Crystal record: AgCdHgAlS4 (Ama2)

This crystal was derived from AgCd2AlS4 (I-42m; itself a constructed crystal) by rearranging the Al and Cd atoms into a pattern of space group Ama2, then replacing 50% of the Cd by Hg in an ordered pattern.

HSE06: hybrid DFT (VASP), gave the structure
r2SCAN: meta-GGA DFT (VASP), relaxed for itself

Computing times, on virtual CPUs of a shared Intel Xeon server
Method | k-points | One run
HSE06 (VASP) | 2×2×2 | not given
r2SCAN (VASP) | 4×4×4 | not given
r2SCAN+D3(BJ) (VASP) | 4×4×4 | not given
TASK (GPAW) | 4×4×4 | 6.1 min on 8 CPUs
PBE0 (VASP) | 2×2×2 | not given
One run is the wall time to compute the 16-atom cell from scratch, at fixed geometry with those k-points, plus any analysis of its bands, orbitals and charges, which differs between methods. Semilocal runs correct the energies, forces and stresses of HSE06 (VASP) for a coarse k-mesh, and a single run's time leaves them out.

Spin-orbit coupling is left out of the properties listed below, though the crystal holds Hg. The formation energy's elemental references include the S8 molecule. The HSE06 k-mesh is coarse, which can put its gap about 0.05 eV off.

The crystal is orthorhombic (Ama2). Its primitive cell in fractional coordinates:
a, b, c = 7.247, 7.247, 7.879 Å; α, β, γ = 90°, 90°, 113.03°
Hg 0.4599 0.434 0
Hg 0.066 0.0401 0.5
S 0.6179 0.345 0.7437
S 0.155 0.8821 0.2437
S 0.586 0.8839 0
S 0.1431 0.3963 0.5
S 0.6179 0.345 0.2563
S 0.155 0.8821 0.7563
S 0.1037 0.3569 0
S 0.6161 0.914 0.5
Ag 0.9635 0.9762 0
Ag 0.5238 0.5365 0.5
Al 0.4958 0.0042 0.75
Al 0.4958 0.0042 0.25
Cd 0.0002 0.4998 0.25
Cd 0.0002 0.4998 0.75

Property | Method and value
Band gap (eV) | HSE06 gives 1.79, r2SCAN gives 1.16
Formation energy (eV/atom) | HSE06 gives −0.624, r2SCAN gives −0.648
Volume per atom (Å³) | HSE06 gives 23.80, r2SCAN gives 23.59

In HSE06 the gap is direct in this ordered cell; the valence edge is mainly S p. PBE0 typically makes a semiconductor's gap 0.5 eV too wide. The hybrid PBE0 in the program VASP disagrees on the band gap, giving 2.46 eV. LDA in the program GPAW disagrees on the band gap, giving 0.58 eV.

At 0 K, the machine-learned potential PET-OMat-S finds no imaginary vibration at the zone centre. Its HSE06 energy of mixing from AgCd2AlS4 and AgHg2AlS4 in the Ama2 structure is −3 meV/atom.